Relaxed structures from a DFT study of F on P's site in free-standing monolayer phosphorene

They can include metastable forms and reference structures, such as a clean host or a free molecule. Learned potentials proposed many of the starting structures, and made any amorphous part.

A slab (FP143, charge -1, net moment 1 μB), relaxed in HSE06:
144
Lattice="19.7035 0 0 0 27.4992 0 0 0 18" pbc="T T F"
P 1.644 7.275 7.848
P 4.935 7.29 7.843
P 8.21 7.293 7.845
P 11.493 7.293 7.845
P 14.768 7.289 7.844
P 18.058 7.275 7.848
P -0.001 8.744 7.828
P 3.283 8.75 7.828
P 16.419 8.749 7.829
P 6.572 8.766 7.826
P 9.852 8.761 7.83
P 13.131 8.766 7.827
P 1.641 11.87 7.808
P 4.925 11.874 7.808
P 8.21 11.878 7.81
P 11.493 11.878 7.81
P 14.778 11.874 7.809
P 18.062 11.87 7.809
P 0 13.34 7.818
P 3.282 13.342 7.817
P 6.566 13.345 7.817
P 9.852 13.348 7.817
P 13.137 13.345 7.818
P 16.421 13.342 7.818
P 9.852 4.149 7.93
P 0 4.175 7.915
P 3.3 4.203 7.89
P 6.567 4.152 7.933
P 13.136 4.152 7.934
P 16.403 4.203 7.892
P 1.641 16.461 7.854
P 4.927 16.459 7.853
P 8.212 16.456 7.854
P 11.492 16.456 7.855
P 14.777 16.459 7.854
P 18.062 16.461 7.854
P 0 17.931 7.884
P 3.285 17.928 7.88
P 6.571 17.926 7.88
P 9.852 17.927 7.881
P 13.133 17.926 7.882
P 16.418 17.928 7.882
P 1.654 2.718 8.028
P 4.914 2.701 7.969
P 8.207 2.686 7.976
P 11.496 2.686 7.976
P 14.789 2.701 7.971
P 18.05 2.717 8.029
P 1.643 21.038 7.962
P 4.939 21.027 7.952
P 8.213 21.047 7.963
P 11.492 21.047 7.964
P 14.765 21.028 7.955
P 18.061 21.039 7.964
P 0 22.509 8.027
P 3.297 22.495 8
P 6.568 22.51 7.993
P 9.852 22.516 7.997
P 13.136 22.511 7.996
P 16.407 22.497 8.003
P 8.2 25.615 8.049
P 9.852 27.077 8.041
P 4.889 25.627 8.095
P 11.505 25.616 8.05
P 14.816 25.628 8.098
P 3.237 27.082 8.13
P 6.546 27.075 8.055
P 13.158 27.076 8.057
P 16.468 27.083 8.133
P 1.635 25.573 8.151
P 18.072 25.575 8.155
P 0.003 27.016 8.554
P 1.646 6.497 9.941
P 4.928 6.514 9.935
P 8.21 6.507 9.935
P 11.493 6.507 9.936
P 14.775 6.514 9.936
P 18.058 6.497 9.941
P 0 9.582 9.898
P 3.285 9.587 9.898
P 6.57 9.597 9.898
P 9.851 9.599 9.9
P 13.132 9.597 9.898
P 16.418 9.587 9.899
P 1.64 11.052 9.886
P 4.923 11.058 9.887
P 8.21 11.066 9.89
P 11.493 11.066 9.89
P 14.779 11.058 9.888
P 18.062 11.051 9.887
P 0 14.142 9.903
P 3.283 14.142 9.902
P 6.567 14.143 9.902
P 9.851 14.143 9.903
P 13.136 14.143 9.903
P 16.42 14.142 9.903
P 1.641 15.61 9.918
P 4.925 15.61 9.919
P 8.209 15.61 9.92
P 11.494 15.61 9.92
P 14.778 15.61 9.92
P 18.062 15.61 9.919
P 0 5.031 9.971
P 3.295 5.034 9.957
P 6.567 5.045 9.979
P 9.851 5.042 9.975
P 13.136 5.044 9.98
P 16.408 5.034 9.959
P 0 18.7 9.981
P 3.288 18.698 9.976
P 6.573 18.695 9.976
P 9.852 18.702 9.977
P 13.13 18.695 9.978
P 16.416 18.698 9.978
P 1.646 20.165 10.016
P 4.933 20.163 10.011
P 8.211 20.168 10.016
P 11.493 20.168 10.017
P 14.771 20.163 10.013
P 18.058 20.165 10.017
P 9.852 0.439 10.1
P 6.547 0.458 10.102
P 13.156 0.46 10.104
P 4.902 1.927 10.069
P 8.207 1.908 10.068
P 11.495 1.909 10.069
P 14.802 1.929 10.071
P 1.61 2.074 10.111
P 18.099 2.062 10.109
P 0.001 23.223 10.136
P 3.324 23.218 10.106
P 16.382 23.221 10.109
P 6.576 23.29 10.089
P 9.852 23.302 10.088
P 13.129 23.291 10.091
P 4.921 24.742 10.149
P 8.208 24.768 10.113
P 11.496 24.768 10.114
P 3.195 0.537 10.152
P 16.506 0.535 10.154
P 1.676 24.666 10.189
P 14.783 24.743 10.151
P 18.031 24.668 10.192
F 0.01 26.978 10.174

A slab (FP143, charge -2), relaxed in r2SCAN+rVV10:
144
Lattice="19.7268 0 0 0 27.5215 0 0 0 18" pbc="T T F"
P 1.642 7.251 7.647
P 18.084 7.251 7.647
P 0 8.722 7.629
P 3.277 8.732 7.631
P 16.448 8.733 7.631
P 6.569 8.756 7.629
P 9.863 8.769 7.625
P 13.158 8.756 7.629
P 1.64 11.873 7.588
P 4.925 11.876 7.588
P 8.215 11.881 7.589
P 11.511 11.881 7.589
P 14.801 11.876 7.588
P 18.086 11.873 7.588
P 0 13.347 7.59
P 3.281 13.347 7.589
P 6.568 13.349 7.588
P 9.863 13.349 7.587
P 13.158 13.349 7.587
P 16.445 13.347 7.589
P 1.638 16.502 7.629
P 4.922 16.493 7.625
P 8.217 16.477 7.622
P 11.509 16.478 7.622
P 14.804 16.493 7.625
P 18.088 16.502 7.629
P 1.684 2.655 7.743
P 18.043 2.653 7.742
P 0 4.093 7.704
P 3.302 4.165 7.709
P 6.584 4.166 7.742
P 9.863 4.165 7.746
P 13.142 4.166 7.743
P 16.425 4.163 7.711
P 4.932 7.276 7.653
P 8.221 7.296 7.65
P 11.505 7.296 7.651
P 14.794 7.276 7.653
P 9.863 17.947 7.657
P 0 17.978 7.664
P 3.282 17.971 7.658
P 6.575 17.953 7.656
P 13.151 17.953 7.656
P 16.443 17.971 7.658
P 4.948 2.696 7.796
P 8.224 2.699 7.791
P 11.502 2.698 7.791
P 14.778 2.695 7.798
P 1.622 21.143 7.795
P 4.925 21.087 7.772
P 8.218 21.072 7.78
P 11.507 21.072 7.779
P 14.801 21.088 7.771
P 18.104 21.143 7.795
P 6.579 22.543 7.836
P 9.863 22.537 7.833
P 13.147 22.543 7.836
P -0.001 22.644 7.884
P 3.294 22.578 7.852
P 16.432 22.578 7.851
P 8.215 25.623 7.926
P 11.51 25.623 7.926
P 6.562 27.068 7.922
P 9.862 27.08 7.9
P 13.163 27.068 7.922
P 4.919 25.61 7.958
P 14.805 25.609 7.956
P 3.303 27.088 8.013
P 16.42 27.088 8.012
P 1.536 25.836 8.16
P 18.191 25.84 8.161
P 19.723 0.123 8.887
P 1.628 6.448 9.75
P 18.098 6.448 9.75
P 0 9.585 9.707
P 3.283 9.591 9.708
P 6.573 9.607 9.705
P 9.863 9.615 9.703
P 13.153 9.607 9.705
P 16.443 9.591 9.708
P 1.638 11.057 9.684
P 4.922 11.066 9.684
P 8.215 11.079 9.685
P 11.512 11.078 9.685
P 14.804 11.066 9.684
P 18.088 11.057 9.684
P -0.001 14.165 9.685
P 3.282 14.163 9.683
P 6.568 14.162 9.681
P 9.863 14.157 9.68
P 13.158 14.162 9.68
P 16.444 14.163 9.683
P 1.642 15.634 9.703
P 4.925 15.631 9.7
P 8.217 15.623 9.696
P 11.509 15.624 9.696
P 14.801 15.631 9.7
P 18.084 15.634 9.703
P 1.591 1.835 9.802
P 18.135 1.828 9.8
P 0 4.959 9.778
P 3.288 5 9.787
P 16.439 5 9.788
P 6.581 5.053 9.802
P 9.863 5.061 9.804
P 13.145 5.052 9.803
P 4.917 6.496 9.758
P 8.218 6.525 9.757
P 11.508 6.525 9.757
P 14.809 6.496 9.759
P 0 18.744 9.779
P 3.279 18.736 9.772
P 6.569 18.709 9.769
P 9.863 18.699 9.772
P 13.157 18.709 9.769
P 16.447 18.736 9.772
P 1.642 20.212 9.84
P 4.933 20.189 9.827
P 8.22 20.166 9.831
P 11.506 20.166 9.83
P 14.793 20.189 9.827
P 18.083 20.211 9.839
P 8.229 1.927 9.899
P 11.497 1.926 9.899
P 4.966 1.978 9.923
P 14.759 1.978 9.926
P 9.863 23.291 9.949
P 3.318 0.532 10.005
P 6.579 0.485 9.964
P 9.862 0.46 9.95
P 13.146 0.484 9.964
P 16.405 0.53 10.004
P 3.309 23.247 9.985
P 16.417 23.248 9.983
P -0.001 23.345 10.019
P 6.584 23.284 9.957
P 13.141 23.284 9.957
P 4.938 24.743 10.026
P 14.787 24.743 10.024
P 8.222 24.759 9.995
P 11.504 24.759 9.995
P 1.701 24.766 10.094
P 18.026 24.767 10.094
F 0.001 27.037 10.413

A slab (FP143, charge -2, net moment 2 μB), relaxed in r2SCAN+rVV10:
144
Lattice="19.7268 0 0 0 27.5215 0 0 0 18" pbc="T T F"
P 0 4.083 7.537
P 1.646 7.26 7.495
P 4.934 7.274 7.496
P 8.224 7.291 7.491
P 11.504 7.291 7.491
P 14.793 7.274 7.496
P 18.081 7.261 7.495
P 0 8.729 7.482
P 3.286 8.738 7.482
P 16.442 8.738 7.482
P 6.573 8.753 7.479
P 9.864 8.766 7.472
P 13.155 8.753 7.479
P 1.644 11.895 7.493
P 4.933 11.896 7.491
P 8.22 11.898 7.488
P 11.508 11.898 7.488
P 14.795 11.896 7.491
P 18.083 11.895 7.493
P 0 13.365 7.52
P 3.288 13.366 7.519
P 6.576 13.368 7.516
P 9.864 13.368 7.514
P 13.152 13.368 7.516
P 16.439 13.366 7.519
P 1.668 2.626 7.592
P 18.06 2.625 7.592
P 3.3 4.121 7.557
P 6.589 4.141 7.586
P 9.864 4.142 7.591
P 13.138 4.14 7.585
P 16.428 4.12 7.557
P 1.642 16.515 7.616
P 4.93 16.508 7.611
P 8.22 16.498 7.606
P 11.507 16.498 7.606
P 14.797 16.508 7.61
P 18.085 16.515 7.616
P 4.956 2.664 7.665
P 8.228 2.671 7.658
P 11.5 2.671 7.658
P 14.772 2.664 7.665
P 0 17.986 7.673
P 3.288 17.981 7.667
P 6.579 17.97 7.663
P 9.864 17.965 7.663
P 13.148 17.97 7.663
P 16.439 17.981 7.667
P 1.624 21.143 7.816
P 4.927 21.094 7.789
P 8.221 21.074 7.793
P 11.506 21.074 7.793
P 14.8 21.094 7.789
P 18.103 21.143 7.816
P 6.584 22.544 7.847
P 9.864 22.539 7.841
P 13.144 22.544 7.847
P 9.864 27.068 7.831
P 0 22.638 7.919
P 3.293 22.581 7.863
P 16.435 22.581 7.863
P 4.93 25.587 7.92
P 8.218 25.609 7.884
P 11.51 25.609 7.884
P 14.798 25.587 7.92
P 3.314 27.072 7.936
P 6.566 27.057 7.855
P 13.162 27.058 7.855
P 16.413 27.073 7.936
P 1.515 25.86 8.163
P 18.212 25.861 8.163
P 0 0.102 9.005
P 0 4.961 9.604
P 3.287 4.992 9.625
P 6.587 5.041 9.649
P 13.14 5.041 9.649
P 16.441 4.992 9.625
P 1.633 6.445 9.593
P 18.095 6.445 9.593
P 4.921 6.479 9.604
P 8.221 6.516 9.609
P 11.506 6.516 9.609
P 14.806 6.479 9.604
P 0 9.572 9.569
P 3.288 9.576 9.572
P 6.577 9.584 9.575
P 9.864 9.589 9.574
P 13.15 9.584 9.575
P 16.439 9.576 9.571
P 1.643 11.04 9.575
P 4.931 11.046 9.578
P 14.797 11.046 9.578
P 18.085 11.04 9.575
P 8.219 11.054 9.582
P 11.508 11.053 9.582
P 0 14.146 9.632
P 3.288 14.145 9.633
P 6.576 14.142 9.635
P 9.864 14.139 9.638
P 13.152 14.142 9.635
P 16.439 14.145 9.633
P 1.574 1.815 9.674
P 18.154 1.814 9.673
P 9.864 5.051 9.658
P 1.645 15.612 9.677
P 4.933 15.61 9.677
P 8.221 15.606 9.68
P 11.506 15.606 9.68
P 14.794 15.61 9.677
P 18.082 15.612 9.677
P 8.231 1.949 9.798
P 11.497 1.948 9.798
P 4.971 2.005 9.815
P 14.757 2.005 9.815
P 0 18.737 9.795
P 3.285 18.727 9.79
P 6.574 18.711 9.793
P 9.864 18.699 9.799
P 13.154 18.711 9.793
P 16.442 18.727 9.79
P 4.936 20.186 9.849
P 14.792 20.186 9.849
P 3.333 0.541 9.922
P 6.581 0.503 9.893
P 9.864 0.479 9.88
P 13.147 0.503 9.893
P 16.394 0.541 9.923
P 1.647 20.202 9.859
P 8.224 20.17 9.858
P 11.504 20.17 9.858
P 18.081 20.202 9.859
P 3.311 23.286 9.989
P 6.593 23.307 9.969
P 9.864 23.314 9.962
P 13.135 23.307 9.97
P 16.417 23.286 9.989
P 0 23.352 10.05
P 4.948 24.772 10.012
P 8.226 24.787 9.983
P 11.502 24.787 9.983
P 14.78 24.772 10.011
P 1.695 24.783 10.115
P 18.033 24.783 10.116
F 0.001 27.067 10.528

A slab (FP143, charge -2), relaxed in HSE06:
144
Lattice="19.7035 0 0 0 27.4992 0 0 0 18" pbc="T T F"
P 0 4.085 7.65
P 1.641 7.257 7.623
P 4.928 7.285 7.625
P 8.211 7.307 7.62
P 11.493 7.307 7.62
P 14.777 7.285 7.625
P 18.063 7.258 7.623
P 0 8.728 7.626
P 3.273 8.74 7.627
P 16.43 8.74 7.627
P 6.561 8.767 7.624
P 9.852 8.779 7.62
P 13.143 8.766 7.624
P 1.639 11.88 7.644
P 4.92 11.883 7.644
P 8.207 11.888 7.644
P 11.497 11.888 7.644
P 14.784 11.883 7.644
P 18.065 11.88 7.644
P 1.684 2.648 7.695
P 18.021 2.646 7.694
P 4.943 2.693 7.738
P 8.215 2.697 7.731
P 11.489 2.697 7.731
P 14.761 2.692 7.74
P 3.297 4.16 7.655
P 6.576 4.164 7.685
P 9.852 4.164 7.687
P 13.128 4.164 7.685
P 16.408 4.158 7.656
P 0 13.351 7.669
P 3.278 13.352 7.668
P 6.561 13.354 7.666
P 9.852 13.355 7.666
P 13.143 13.354 7.667
P 16.426 13.352 7.668
P 1.637 16.488 7.737
P 4.917 16.479 7.734
P 8.207 16.464 7.73
P 11.496 16.464 7.73
P 14.787 16.479 7.734
P 18.067 16.488 7.737
P 6.568 17.937 7.765
P 9.852 17.93 7.765
P 13.136 17.937 7.765
P 0 17.962 7.774
P 3.28 17.954 7.768
P 16.424 17.954 7.768
P 8.208 21.036 7.861
P 11.495 21.035 7.86
P 1.619 21.11 7.877
P 4.919 21.051 7.854
P 14.785 21.051 7.854
P 18.085 21.109 7.877
P 3.291 22.542 7.912
P 6.571 22.506 7.894
P 9.852 22.499 7.891
P 13.132 22.506 7.893
P 16.413 22.541 7.911
P 0 22.61 7.947
P 8.205 25.583 7.926
P 11.498 25.583 7.926
P 6.553 27.028 7.899
P 9.851 27.038 7.874
P 13.15 27.028 7.899
P 4.911 25.57 7.962
P 14.791 25.569 7.96
P 3.298 27.05 7.991
P 16.403 27.051 7.99
P 1.531 25.797 8.165
P 18.174 25.803 8.165
P 19.7 0.118 8.85
P 18.116 1.836 9.749
P 0 4.94 9.716
P 3.288 4.985 9.724
P 6.575 5.039 9.737
P 9.852 5.048 9.738
P 13.129 5.038 9.738
P 16.417 4.985 9.725
P 1.626 6.429 9.701
P 18.078 6.43 9.701
P 4.913 6.481 9.707
P 8.209 6.511 9.704
P 11.495 6.51 9.704
P 14.791 6.48 9.708
P 0 9.554 9.705
P 3.28 9.562 9.705
P 6.566 9.578 9.703
P 9.852 9.586 9.701
P 13.138 9.578 9.704
P 16.424 9.562 9.705
P 1.637 11.027 9.71
P 4.917 11.036 9.71
P 8.206 11.049 9.711
P 11.498 11.049 9.711
P 14.787 11.036 9.711
P 18.067 11.027 9.71
P 1.588 1.843 9.751
P 8.22 1.936 9.831
P 11.483 1.936 9.831
P 0 14.141 9.76
P 3.279 14.14 9.759
P 6.562 14.138 9.758
P 9.852 14.134 9.757
P 13.142 14.138 9.758
P 16.425 14.14 9.759
P 1.64 15.61 9.793
P 4.921 15.607 9.79
P 8.208 15.6 9.788
P 11.496 15.601 9.788
P 14.783 15.607 9.79
P 18.064 15.61 9.793
P 6.572 0.497 9.914
P 9.851 0.472 9.899
P 13.13 0.496 9.914
P 4.961 1.987 9.857
P 14.741 1.987 9.859
P 0 18.734 9.873
P 3.275 18.726 9.865
P 6.562 18.698 9.863
P 9.852 18.689 9.865
P 13.142 18.699 9.863
P 16.429 18.726 9.865
P 1.641 20.203 9.92
P 4.929 20.179 9.908
P 8.211 20.157 9.912
P 11.493 20.158 9.911
P 14.775 20.179 9.908
P 18.063 20.203 9.92
P 3.317 0.544 9.958
P 16.383 0.542 9.958
P 3.307 23.243 10.022
P 16.397 23.245 10.02
P 6.579 23.282 9.989
P 9.852 23.29 9.98
P 13.125 23.282 9.988
P 4.933 24.739 10.034
P 14.77 24.739 10.032
P 8.213 24.757 9.999
P 11.491 24.757 9.999
P 0 23.343 10.059
P 1.702 24.761 10.108
P 18.002 24.763 10.108
F 0.001 27.043 10.38

A slab (FP143, net moment 2 μB), relaxed in HSE06:
144
Lattice="19.7035 0 0 0 27.4992 0 0 0 18" pbc="T T F"
P 1.641 21.028 7.845
P 4.936 21.017 7.828
P 8.212 21.034 7.832
P 11.493 21.034 7.832
P 14.769 21.017 7.828
P 18.064 21.028 7.845
P 6.567 22.502 7.845
P 9.852 22.506 7.844
P 13.138 22.502 7.845
P 4.941 2.745 7.933
P 8.215 2.739 7.938
P 11.489 2.74 7.936
P 14.763 2.748 7.926
P 0.002 4.202 7.922
P 3.315 4.236 7.921
P 16.388 4.241 7.915
P 1.642 16.414 7.908
P 4.927 16.411 7.905
P 8.212 16.409 7.902
P 11.492 16.409 7.902
P 14.777 16.411 7.905
P 18.063 16.414 7.908
P 0 17.884 7.875
P 3.285 17.881 7.869
P 6.571 17.879 7.865
P 9.852 17.88 7.863
P 13.134 17.878 7.865
P 16.419 17.881 7.869
P 0 22.504 7.898
P 3.294 22.489 7.862
P 16.411 22.489 7.863
P 8.2 25.628 7.893
P 11.504 25.627 7.893
P 6.551 27.095 7.929
P 9.852 27.094 7.899
P 13.154 27.094 7.927
P 1.673 2.75 7.97
P 18.03 2.756 7.959
P 6.581 4.214 7.962
P 9.851 4.21 7.963
P 13.121 4.215 7.959
P 1.645 7.297 8.019
P 4.928 7.303 8.02
P 8.212 7.308 8.012
P 11.492 7.309 8.012
P 14.775 7.303 8.02
P 18.059 7.298 8.018
P 0 8.761 8.029
P 3.284 8.767 8.027
P 6.568 8.774 8.022
P 9.852 8.777 8.02
P 13.135 8.774 8.022
P 16.419 8.767 8.027
P 1.641 11.849 8.009
P 18.063 11.849 8.009
P 4.925 11.851 8.006
P 8.209 11.852 8.003
P 11.495 11.852 8.003
P 14.779 11.851 8.006
P 0 13.317 7.986
P 3.282 13.317 7.985
P 6.566 13.319 7.982
P 9.852 13.319 7.981
P 13.138 13.319 7.982
P 16.422 13.317 7.985
P 4.891 25.645 7.962
P 14.814 25.643 7.96
P 3.249 27.112 8.022
P 16.456 27.111 8.02
P 1.626 25.614 8.064
P 18.079 25.614 8.065
P 0 27.031 8.552
P 0.001 18.739 9.937
P 3.291 18.737 9.93
P 6.575 18.737 9.925
P 9.852 18.744 9.922
P 13.13 18.737 9.925
P 16.414 18.736 9.93
P 1.647 20.201 9.919
P 4.934 20.202 9.908
P 8.211 20.209 9.909
P 11.493 20.209 9.909
P 14.771 20.201 9.908
P 18.057 20.201 9.919
P 6.58 23.294 9.937
P 9.853 23.305 9.931
P 13.124 23.294 9.937
P 6.576 0.428 10
P 9.853 0.406 9.98
P 13.131 0.43 9.996
P 4.965 1.924 10.014
P 8.224 1.882 10.002
P 11.482 1.883 9.999
P 14.741 1.927 10.008
P 1.688 2.041 10.04
P 18.027 2.032 10.023
P -0.001 4.971 10.012
P 3.296 4.981 10.028
P 16.408 4.98 10.023
P 0 14.18 10.046
P 3.285 14.18 10.045
P 6.568 14.179 10.042
P 9.852 14.177 10.042
P 13.136 14.179 10.042
P 16.42 14.18 10.045
P 1.643 15.649 10.008
P 4.927 15.648 10.005
P 8.211 15.648 10.004
P 11.493 15.648 10.004
P 14.777 15.648 10.005
P 18.062 15.649 10.008
P 0.001 23.219 10.01
P 3.329 23.22 9.967
P 16.376 23.22 9.968
P 4.926 24.743 10.008
P 14.779 24.743 10.008
P 8.211 24.772 9.955
P 11.494 24.772 9.955
P 3.28 0.512 10.07
P 16.425 0.514 10.066
P 6.575 4.995 10.058
P 9.852 4.996 10.056
P 13.129 4.995 10.055
P 1.644 6.439 10.081
P 18.059 6.439 10.08
P 4.93 6.462 10.088
P 8.213 6.467 10.08
P 11.491 6.467 10.079
P 14.774 6.461 10.087
P 0 9.582 10.105
P 3.285 9.585 10.104
P 6.569 9.589 10.101
P 9.852 9.591 10.1
P 13.135 9.589 10.101
P 16.419 9.585 10.104
P 1.641 11.053 10.096
P 4.926 11.057 10.093
P 8.21 11.061 10.091
P 11.494 11.061 10.091
P 14.778 11.057 10.094
P 18.063 11.053 10.096
P 1.677 24.657 10.086
P 18.028 24.657 10.087
F 0.004 26.989 10.172

A slab (FP143), relaxed in HSE06:
144
Lattice="19.7035 0 0 0 27.4992 0 0 0 18" pbc="T T F"
P 16.307 26.864 7.117
P 18.171 2.715 7.287
P 14.646 25.431 7.274
P 18.048 25.522 7.258
P 13.099 27.003 7.328
P 14.866 2.723 7.379
P 8.184 16.461 7.448
P 11.472 16.457 7.44
P 14.765 16.456 7.434
P 18.056 16.457 7.439
P 9.826 17.927 7.445
P 13.117 17.923 7.432
P 16.409 17.924 7.43
P 19.694 17.93 7.443
P 11.424 21.012 7.432
P 14.739 21.013 7.408
P 18.059 21.059 7.432
P 13.076 22.467 7.407
P 16.381 22.488 7.41
P 11.415 25.585 7.419
P 19.406 27.25 7.431
P 11.555 2.706 7.463
P 9.899 4.167 7.543
P 13.201 4.178 7.476
P 16.528 4.162 7.519
P 14.832 7.249 7.53
P 4.966 7.265 7.548
P 8.256 7.269 7.532
P 11.543 7.261 7.522
P 3.306 8.718 7.547
P 6.61 8.738 7.51
P 9.902 8.734 7.507
P 13.191 8.72 7.515
P 16.468 8.72 7.526
P 1.655 11.849 7.488
P 4.937 11.851 7.481
P 8.226 11.856 7.473
P 11.511 11.858 7.471
P 14.793 11.856 7.475
P 18.077 11.852 7.483
P 0.014 13.321 7.467
P 3.294 13.321 7.467
P 6.578 13.322 7.462
P 9.866 13.327 7.458
P 13.151 13.328 7.457
P 16.436 13.324 7.461
P 1.634 16.461 7.45
P 4.908 16.462 7.453
P 3.27 17.935 7.458
P 6.544 17.935 7.453
P 1.627 21.084 7.476
P 4.857 21.119 7.501
P 8.133 21.07 7.469
P 9.798 22.508 7.453
P 19.69 22.546 7.471
P 3.223 22.598 7.52
P 6.509 22.566 7.51
P 8.129 25.653 7.529
P 9.81 27.088 7.484
P 8.256 2.7 7.6
P 6.605 4.162 7.638
P 1.678 7.235 7.594
P 18.105 7.245 7.575
P 0.042 8.71 7.55
P 0.13 4.126 7.681
P 4.794 25.792 7.661
P 6.529 27.168 7.652
P 5.008 2.654 7.786
P 3.306 4.034 7.8
P 1.485 25.963 7.778
P 3.205 27.34 7.831
P 1.652 2.588 8.085
P 18.409 1.216 8.946
P 16.475 0.177 9.169
P 13.25 0.328 9.407
P 14.941 1.755 9.379
P 14.713 24.769 9.405
P 17.98 24.828 9.397
P 11.633 1.821 9.51
P -0.001 14.17 9.534
P 3.283 14.167 9.536
P 6.567 14.164 9.532
P 9.852 14.169 9.527
P 13.137 14.173 9.525
P 16.42 14.173 9.528
P 1.641 15.636 9.527
P 4.924 15.634 9.528
P 8.205 15.635 9.524
P 11.491 15.639 9.518
P 14.777 15.642 9.514
P 18.061 15.64 9.519
P 9.812 18.746 9.523
P 13.109 18.747 9.508
P 3.254 18.756 9.538
P 6.527 18.762 9.531
P 16.399 18.755 9.502
P 19.678 18.758 9.518
P 1.614 20.226 9.54
P 8.173 20.223 9.537
P 11.459 20.21 9.513
P 14.75 20.218 9.493
P 18.036 20.228 9.507
P 9.812 23.315 9.535
P 13.088 23.29 9.481
P 16.37 23.328 9.472
P 19.618 23.369 9.549
P 11.461 24.773 9.502
P 9.965 0.381 9.566
P 13.195 4.946 9.574
P 16.48 4.93 9.624
P 9.917 4.99 9.619
P 11.571 6.44 9.6
P 14.838 6.405 9.604
P 5 6.527 9.648
P 8.294 6.486 9.625
P 0.026 9.587 9.604
P 3.313 9.588 9.604
P 6.601 9.587 9.577
P 9.886 9.584 9.573
P 13.168 9.58 9.578
P 16.445 9.584 9.587
P 1.667 11.056 9.578
P 4.956 11.055 9.568
P 8.242 11.053 9.557
P 11.527 11.051 9.555
P 14.804 11.053 9.56
P 18.084 11.054 9.57
P 4.886 20.233 9.556
P 3.183 23.414 9.61
P 6.508 23.36 9.597
P 8.18 24.798 9.59
P 8.352 1.869 9.674
P 0.01 4.994 9.728
P 6.635 5.041 9.689
P 1.668 6.47 9.696
P 18.071 6.458 9.669
P 4.863 24.84 9.675
P 1.52 24.874 9.726
P 6.716 0.394 9.755
P 3.367 5.068 9.789
P 5.135 1.91 9.882
P 3.427 0.535 9.953
P 2.047 2.228 10.292
F 0.821 1.389 10.883

A slab (FP143, charge -1, net moment 1 μB), relaxed in HSE06:
144
Lattice="19.7035 0 0 0 27.4992 0 0 0 18" pbc="T T F"
P 0 4.077 7.527
P 3.289 4.116 7.547
P 16.414 4.116 7.548
P 1.641 7.25 7.489
P 4.923 7.265 7.489
P 8.211 7.283 7.484
P 11.493 7.283 7.484
P 14.781 7.265 7.489
P 18.062 7.25 7.489
P 0 8.72 7.478
P 3.276 8.729 7.479
P 6.559 8.744 7.476
P 13.144 8.744 7.476
P 16.428 8.729 7.479
P 9.852 8.757 7.47
P 1.64 11.884 7.493
P 4.922 11.886 7.492
P 8.207 11.888 7.49
P 11.497 11.888 7.49
P 14.782 11.886 7.492
P 18.064 11.884 7.493
P 0 13.356 7.521
P 3.28 13.356 7.52
P 6.563 13.357 7.518
P 9.852 13.357 7.517
P 13.141 13.357 7.518
P 16.424 13.356 7.52
P 1.664 2.62 7.581
P 18.04 2.62 7.581
P 8.214 2.666 7.647
P 11.489 2.666 7.647
P 6.576 4.136 7.574
P 9.852 4.135 7.581
P 13.128 4.136 7.575
P 1.637 16.503 7.616
P 4.919 16.497 7.611
P 8.207 16.488 7.609
P 11.496 16.488 7.609
P 14.785 16.497 7.611
P 18.066 16.503 7.616
P 4.943 2.659 7.654
P 14.761 2.659 7.654
P 0 17.976 7.672
P 3.28 17.97 7.665
P 6.566 17.959 7.662
P 9.852 17.954 7.663
P 13.137 17.959 7.662
P 16.424 17.97 7.665
P 1.618 21.129 7.815
P 4.915 21.081 7.788
P 8.208 21.062 7.792
P 11.496 21.062 7.792
P 14.788 21.081 7.788
P 18.086 21.13 7.816
P 6.57 22.532 7.845
P 9.852 22.526 7.839
P 13.134 22.532 7.845
P 9.852 27.045 7.825
P 0 22.628 7.922
P 3.284 22.567 7.861
P 16.42 22.567 7.861
P 4.912 25.566 7.923
P 8.202 25.589 7.882
P 11.501 25.589 7.882
P 14.792 25.566 7.923
P 6.548 27.036 7.851
P 13.156 27.036 7.851
P 3.301 27.055 7.94
P 16.403 27.055 7.94
P 1.501 25.843 8.181
P 18.202 25.843 8.181
P 0 0.097 9.009
P 9.852 9.577 9.546
P 0 4.949 9.583
P 3.279 4.983 9.602
P 6.575 5.031 9.618
P 9.852 5.041 9.623
P 13.129 5.031 9.618
P 16.424 4.983 9.602
P 1.628 6.436 9.571
P 18.076 6.436 9.571
P 4.911 6.47 9.577
P 8.209 6.505 9.575
P 11.495 6.505 9.576
P 14.793 6.47 9.577
P 0 9.558 9.551
P 3.281 9.563 9.552
P 6.565 9.571 9.55
P 13.138 9.571 9.551
P 16.423 9.563 9.552
P 1.639 11.028 9.557
P 4.92 11.034 9.557
P 8.206 11.04 9.556
P 11.497 11.04 9.556
P 14.784 11.034 9.557
P 18.065 11.029 9.557
P 0 14.135 9.616
P 3.281 14.134 9.615
P 6.564 14.132 9.613
P 9.852 14.13 9.613
P 13.14 14.132 9.613
P 16.423 14.134 9.615
P 1.565 1.817 9.655
P 18.139 1.817 9.655
P 1.641 15.602 9.661
P 4.923 15.601 9.657
P 8.208 15.596 9.655
P 11.495 15.596 9.656
P 14.781 15.601 9.657
P 18.063 15.602 9.661
P 9.852 0.481 9.848
P 8.218 1.948 9.764
P 11.486 1.948 9.764
P 4.961 2.011 9.788
P 14.743 2.011 9.789
P 0 18.724 9.779
P 3.277 18.716 9.771
P 6.562 18.701 9.768
P 9.852 18.691 9.771
P 13.142 18.701 9.768
P 16.426 18.716 9.772
P 1.642 20.191 9.844
P 4.925 20.175 9.83
P 8.211 20.16 9.833
P 11.493 20.16 9.833
P 14.778 20.175 9.83
P 18.061 20.191 9.844
P 3.327 0.547 9.912
P 6.567 0.506 9.867
P 13.137 0.506 9.867
P 16.377 0.547 9.912
P 6.581 23.29 9.947
P 9.852 23.3 9.935
P 13.122 23.29 9.948
P 0 23.327 10.045
P 3.304 23.264 9.975
P 16.399 23.264 9.975
P 4.935 24.752 9.998
P 8.213 24.77 9.959
P 11.491 24.77 9.959
P 14.768 24.752 9.998
P 1.691 24.758 10.119
P 18.013 24.758 10.119
F 0 27.063 10.53
